Relaxed crystal structures

NaLa(SO4)2·H2O (P3121), relaxed in r2SCAN:
{"group": "P3_121", "cell": {"a": 7.075, "c": 12.956}, "sites": [["Na", "3a", 0.4758, 0, "1/3"], ["La", "3b", 0.4348, 0, "5/6"], ["H", "6c", 0.0602, 0.9538, 0.5312], ["S", "6c", 0.012, 0.455, 0.413], ["O", "3b", 0.076, 0, "5/6"], ["O", "6c", 0.1169, 0.619, 0.8459], ["O", "6c", 0.1321, 0.3951, 0.9853], ["O", "6c", 0.1346, 0.6398, 0.3412], ["O", "6c", 0.1609, 0.4068, 0.473]]}

LaBiO3 (P3m1), relaxed in r2SCAN:
{"group": "P3m1", "cell": {"a": 3.92, "c": 6.077}, "sites": [["La", "1b", "1/3", "2/3", 0.245], ["Bi", "1c", "2/3", "1/3", 0.7554], ["O", "1b", "1/3", "2/3", 0.6875], ["O", "1c", "2/3", "1/3", 0.4045], ["O", "1a", 0, 0, 0.0702]]}

LaBiGeO5 (Cc), relaxed in r2SCAN:
{"group": "Cc", "cell": {"a": 16, "b": 5.699, "c": 5.529, "beta": 88.27}, "sites": [["Bi", "4a", 0.168, 0.2435, 0.25], ["La", "4a", 0.8263, 0.2357, 0.2087], ["Ge", "4a", -0.0189, 0.6797, 0.1451], ["O", "4a", 0.2379, 0.5078, -0.0485], ["O", "4a", 0.2435, -0.0052, -0.0449], ["O", "4a", 0.0851, 0.7424, 0.1256], ["O", "4a", 0.9033, 0.88, 0.0917], ["O", "4a", -0.0517, 0.5465, 0.4297]]}

LaBiWO6 (Pc), relaxed in r2SCAN:
{"group": "Pc", "cell": {"a": 8.784, "b": 5.533, "c": 5.514, "beta": 109.75}, "sites": [["Bi", "2a", 0.845, 0.2605, 0.398], ["La", "2a", 0.1542, 0.2395, 0.0726], ["W", "2a", 0.4755, 0.7561, 0.2197], ["O", "2a", 0.2574, 0.812, 0.1897], ["O", "2a", 0.9747, 0.0058, 0.2325], ["O", "2a", 0.9901, 0.5002, 0.2444], ["O", "2a", 0.4227, 0.4419, 0.4399], ["O", "2a", 0.5055, 0.9664, 0.5726], ["O", "2a", 0.6806, 0.3287, 0.899]]}

La4BiO4(SO4)(OH)S2 (Pm), relaxed in r2SCAN:
{"group": "Pm", "cell": {"a": 4.213, "b": 8.167, "c": 17.438, "beta": 95.38}, "sites": [["La", "1a", 0, 0, 0], ["La", "1a", 0.1994, 0, 0.5461], ["La", "1b", 0.0068, 0.5, 0], ["La", "1b", 0.2093, 0.5, 0.546], ["La", "2c", 0.5557, 0.25, 0.1377], ["La", "2c", 0.6623, 0.2501, 0.4073], ["Bi", "2c", 0.2458, 0.25, 0.7723], ["H", "2c", 0.833, 0.2524, 0.6378], ["S", "1a", 0.1625, 0, 0.2731], ["S", "1a", 0.5969, 0, 0.7265], ["S", "1b", 0.0549, 0.5, 0.2728], ["S", "1b", 0.5983, 0.5, 0.7272], ["S", "2c", 0.4747, 0.2499, 0.9135], ["O", "1a", 0.5179, 0, 0.0684], ["O", "1a", 0.681, 0, 0.484], ["O", "1a", 0.9436, 0, 0.2018], ["O", "1a", 0.9906, 0, 0.3431], ["O", "1b", 0.2193, 0.5, 0.2016], ["O", "1b", 0.2801, 0.5, 0.343], ["O", "1b", 0.5399, 0.5, 0.0683], ["O", "1b", 0.6971, 0.5, 0.4836], ["O", "2c", 0.0295, 0.25, 0.0709], ["O", "2c", 0.0508, 0.2511, 0.6252], ["O", "2c", 0.1917, 0.2501, 0.4695], ["O", "2c", 0.369, 0.1469, 0.2736], ["O", "2c", 0.8486, 0.3531, 0.2731]]}

La6BiO6(SeO3)2(OH)Se2 (P1), relaxed in r2SCAN:
{"group": "P1", "cell": {"a": 4.14, "b": 4.169, "c": 25.452, "alpha": 85.22, "beta": 90.12, "gamma": 90.5}, "sites": [["La", "1a", 0.504, 0.5, 0], ["La", "1a", 1.0048, 0.9499, 0.0965], ["La", "1a", 0.5593, 0.7749, 0.4222], ["La", "1a", 0.0716, 0.2254, 0.5164], ["La", "1a", 0.0878, 0.1193, 0.7109], ["La", "1a", 0.5631, 0.5749, 0.8047], ["Bi", "1a", 0.9558, 0.3633, 0.2556], ["Se", "1a", 0.3802, 0.8844, 0.2267], ["Se", "1a", 0.0587, 0.3067, 0.3595], ["Se", "1a", 0.6451, 0.6807, 0.6138], ["Se", "1a", 0.9946, 0.0273, 0.9013], ["H", "1a", 0.6243, 0.4146, 0.159], ["O", "1a", 0.0127, 0.4778, 0.042], ["O", "1a", 0.5148, 0.9702, 0.0548], ["O", "1a", 0.8518, 0.4218, 0.1507], ["O", "1a", 0.0515, 0.752, 0.4689], ["O", "1a", 0.562, 0.2499, 0.4706], ["O", "1a", 0.3884, 0.7054, 0.5613], ["O", "1a", 0.3889, 0.6427, 0.6663], ["O", "1a", 0.7782, 0.0698, 0.6149], ["O", "1a", 0.065, 0.5965, 0.7603], ["O", "1a", 0.5868, 0.0967, 0.7558], ["O", "1a", 0.2502, 0.0479, 0.8487], ["O", "1a", 0.2591, 0.0239, 0.9529], ["O", "1a", 0.8641, 0.6368, 0.9049]]}

La4BiO4(SO4)(OH)S2 (Pc), relaxed in r2SCAN:
{"group": "Pc", "cell": {"a": 17.394, "b": 4.124, "c": 8.323, "beta": 94.78}, "sites": [["La", "2a", 0.135, 0.4991, 0.027], ["La", "2a", 0.2745, 0.0044, 0.7948], ["La", "2a", 0.7258, 0.0042, 0.7064], ["La", "2a", 0.8639, 0.5002, 0.9797], ["Bi", "2a", 0.4997, 0.5011, 0.8092], ["H", "2a", 0.3663, 0.5066, 0.6017], ["S", "2a", -0.0002, 0.0605, 0.2533], ["S", "2a", 0.4522, 0.0009, -0.0165], ["S", "2a", 0.6381, 0.5002, 0.9443], ["O", "2a", 0.2003, 0.5136, 0.7915], ["O", "2a", 0.2091, 0.0003, 0.0384], ["O", "2a", 0.3538, 0.5042, 0.7123], ["O", "2a", 0.7964, 0.0002, 0.968], ["O", "2a", 0.7948, 0.5105, 0.7175], ["O", "2a", -0.0005, 0.2679, 0.1079], ["O", "2a", -0.0001, 0.2682, 0.3985], ["O", "2a", 0.0713, 0.8651, 0.2654], ["O", "2a", 0.9289, 0.8619, 0.2413]]}

La4Bi2O6(SO4)Se2 (P1), relaxed in r2SCAN:
{"group": "P1", "cell": {"a": 4.21, "b": 8.113, "c": 20.714, "alpha": 84.38, "beta": 92.28, "gamma": 90}, "sites": [["La", "1a", 0.54, 0.221, 0.1154], ["La", "1a", 0.54, 0.7213, 0.1154], ["La", "1a", 0.0737, 0.942, 0.2318], ["La", "1a", 0.0827, 0.4421, 0.2317], ["La", "1a", 0.969, 0.0575, 0.77], ["La", "1a", 0.9769, 0.5575, 0.7699], ["La", "1a", 0.496, 0.7782, 0.8871], ["La", "1a", 0.496, 0.2783, 0.8871], ["Bi", "1a", 1.3113, 0.1548, 0.3791], ["Bi", "1a", 1.3113, 0.6556, 0.3791], ["Bi", "1a", 0.4242, 0.8589, 0.5645], ["Bi", "1a", 0.4242, 0.3589, 0.5645], ["Se", "1a", 0.8682, 0.1162, 0.5355], ["Se", "1a", 0.8682, 0.6161, 0.5355], ["Se", "1a", 0.4582, 0.8274, 0.6904], ["Se", "1a", 0.4582, 0.3274, 0.6904], ["S", "1a", 0.0724, 0.0005, -0.0021], ["S", "1a", 0.9624, 0.5005, -0.0019], ["O", "1a", 0.2785, 0.1484, -0.0024], ["O", "1a", 0.2785, 0.8528, -0.0024], ["O", "1a", 0.7561, 0.3527, -0.0022], ["O", "1a", 0.7561, 0.6484, -0.0022], ["O", "1a", 0.8856, 0.9859, 0.0565], ["O", "1a", 0.1725, 0.4858, 0.0566], ["O", "1a", 0.869, 0.0157, 0.9372], ["O", "1a", 0.1416, 0.5157, 0.9373], ["O", "1a", 0.0454, 0.2078, 0.1678], ["O", "1a", 0.0454, 0.7082, 0.1678], ["O", "1a", 0.5445, 0.9564, 0.1742], ["O", "1a", 0.5623, 0.4563, 0.1746], ["O", "1a", 0.4101, 0.1773, 0.2855], ["O", "1a", 0.4101, 0.6799, 0.2855], ["O", "1a", 0.0853, 0.9093, 0.3627], ["O", "1a", 0.0881, 0.4094, 0.3622], ["O", "1a", 0.4734, 0.0437, 0.8252], ["O", "1a", 0.494, 0.5437, 0.8252], ["O", "1a", 0.9845, 0.793, 0.828], ["O", "1a", 0.9845, 0.293, 0.828]]}

La4Bi2O6(SO4)Se2 (Pc), relaxed in r2SCAN:
{"group": "Pc", "cell": {"a": 20.193, "b": 4.136, "c": 8.233, "beta": 93.01}, "sites": [["La", "2a", 0, 0, 0], ["La", "2a", 0.1199, 0.4954, 0.2655], ["La", "2a", 0.6445, 0.4971, 0.2043], ["La", "2a", 0.7663, 0, 0.4699], ["Bi", "2a", 0.3305, 0, 0.5324], ["Bi", "2a", 0.5175, 0.0001, 0.9352], ["Se", "2a", 0.2018, 0.0001, 0.5265], ["Se", "2a", 0.3643, 0.5, 0.2604], ["S", "2a", 0.8868, 0.4433, 0.7354], ["O", "2a", 0.0613, 0.5, 0.0079], ["O", "2a", 0.063, 0.0104, 0.7581], ["O", "2a", 0.5605, 0.0013, 0.695], ["O", "2a", 0.5608, 0.5, 0.4445], ["O", "2a", 0.7076, 0.0085, 0.7123], ["O", "2a", 0.7095, 0.5, 0.4626], ["O", "2a", 0.8269, 0.3559, 0.2277], ["O", "2a", 0.8871, 0.2354, 0.5891], ["O", "2a", 0.8871, 0.2354, 0.8818], ["O", "2a", 0.9491, 0.3635, 0.2434]]}

PbLa3BiO4(SO4)S2 (Cc), relaxed in r2SCAN:
{"group": "Cc", "cell": {"a": 34.211, "b": 4.15, "c": 8.271, "beta": 85.72}, "sites": [["La", "4a", 0, -0.0001, 0], ["La", "4a", 0.0705, 0.4961, 0.228], ["La", "4a", 0.8624, -0.0001, 0.5422], ["Pb", "4a", 0.795, 0.4947, 0.3116], ["Bi", "4a", 0.1849, 0.0003, 0.4522], ["S", "4a", 0.1124, 0.0002, 0.4657], ["S", "4a", 0.1955, 0.4996, 0.1552], ["S", "4a", 0.9317, 0.4426, 0.7711], ["O", "4a", 0.0348, 0.5, 0.9893], ["O", "4a", 0.0358, 0.0107, 0.7391], ["O", "4a", 0.968, 0.3614, 0.2598], ["O", "4a", 0.9318, 0.2354, 0.6253], ["O", "4a", 0.9318, 0.2353, 0.9168], ["O", "4a", 0.8958, 0.3601, 0.2823], ["O", "4a", 0.8276, 0.0134, 0.803], ["O", "4a", 0.8284, 0.5, 0.5533]]}

La4BiO4(SO4)(OH)S2 (P21/c), relaxed in r2SCAN:
{"group": "P2_1/c", "cell": {"a": 34.267, "b": 4.133, "c": 8.334, "beta": 92.74}, "sites": [["La", "4e", 0.168, 0.2539, 0.901], ["La", "4e", 0.2381, 0.7502, 0.1643], ["La", "4e", 0.3751, 0.7492, 0.1917], ["La", "4e", 0.4452, 0.2509, 0.9547], ["Bi", "4e", 0.0543, 0.7501, 0.1177], ["H", "4e", 0.495, 0.6354, 0.7738], ["S", "4e", 0.047, 0.2501, 0.9066], ["S", "4e", 0.1269, 0.7501, 0.1423], ["S", "4e", 0.3066, 0.3092, 0.4278], ["O", "4e", 0.203, 0.7609, 0.9072], ["O", "4e", 0.2037, 0.2501, 0.1577], ["O", "4e", 0.3064, 0.5167, 0.2828], ["O", "4e", 0.3066, 0.5167, 0.5728], ["O", "4e", 0.3426, 0.1128, 0.4345], ["O", "4e", 0.2706, 0.1117, 0.421], ["O", "4e", 0.4094, 0.7614, 0.9504], ["O", "4e", 0.4108, 0.2498, 0.1967], ["O", "4e", 0.4936, 0.7863, 0.8635]]}

La4BiO4(SO4)(OH)S2 (Pc), relaxed in r2SCAN:
{"group": "Pc", "cell": {"a": 16.502, "b": 4.294, "c": 8.228, "beta": 89.75}, "sites": [["La", "2a", 0.135, 0.4998, 0.005], ["La", "2a", 0.2762, 0.0034, 0.7514], ["La", "2a", 0.713, 0.0038, 0.7582], ["La", "2a", 0.8538, 0.5, 1.0075], ["Bi", "2a", 0.4875, 0.4993, 0.2153], ["H", "2a", 0.4407, 0.0008, 0.8878], ["S", "2a", -0.0068, 0.0567, 0.2563], ["S", "2a", 0.3678, 0.4997, 0.009], ["S", "2a", 0.6143, 0.501, 1.0039], ["O", "2a", 0.2062, 0.512, 0.7552], ["O", "2a", 0.2025, 0, 0.0042], ["O", "2a", 0.4421, 0.0008, 0.7697], ["O", "2a", 0.7845, 0.0001, 1.008], ["O", "2a", 0.7814, 0.5129, 0.7583], ["O", "2a", -0.0069, 0.26, 0.1102], ["O", "2a", -0.0068, 0.2602, 0.4022], ["O", "2a", 0.067, 0.8636, 0.2556], ["O", "2a", 0.9187, 0.8658, 0.257]]}

La4BiO4(SO4)(OH)S2 (Cc), relaxed in r2SCAN:
{"group": "Cc", "cell": {"a": 37.149, "b": 4.097, "c": 8.361, "beta": 81.32}, "sites": [["La", "4a", 0.0666, 0.4996, 0.976], ["La", "4a", 0.1326, 0.006, 0.6792], ["La", "4a", 0.9385, 0.5001, 0.0619], ["La", "4a", 0.8728, 0.0042, 0.8565], ["Bi", "4a", 0.7676, 0.5002, 0.1565], ["H", "4a", 0.1971, 0.5075, 0.5673], ["S", "4a", 0.002, 0.0614, 0.2693], ["S", "4a", 0.8345, 0.5, 0.132], ["S", "4a", 0.763, 0.0001, 0.9506], ["O", "4a", 0.0964, 0.5147, 0.707], ["O", "4a", 0.102, -0.0001, 0.9519], ["O", "4a", 0.1725, 0.5093, 0.6244], ["O", "4a", 0.0019, 0.2695, 0.1245], ["O", "4a", 0.002, 0.2696, 0.4142], ["O", "4a", 0.0356, 0.8642, 0.2466], ["O", "4a", 0.9683, 0.8631, 0.292], ["O", "4a", 0.9059, 0, 0.0838], ["O", "4a", 0.9054, 0.5105, 0.8339]]}
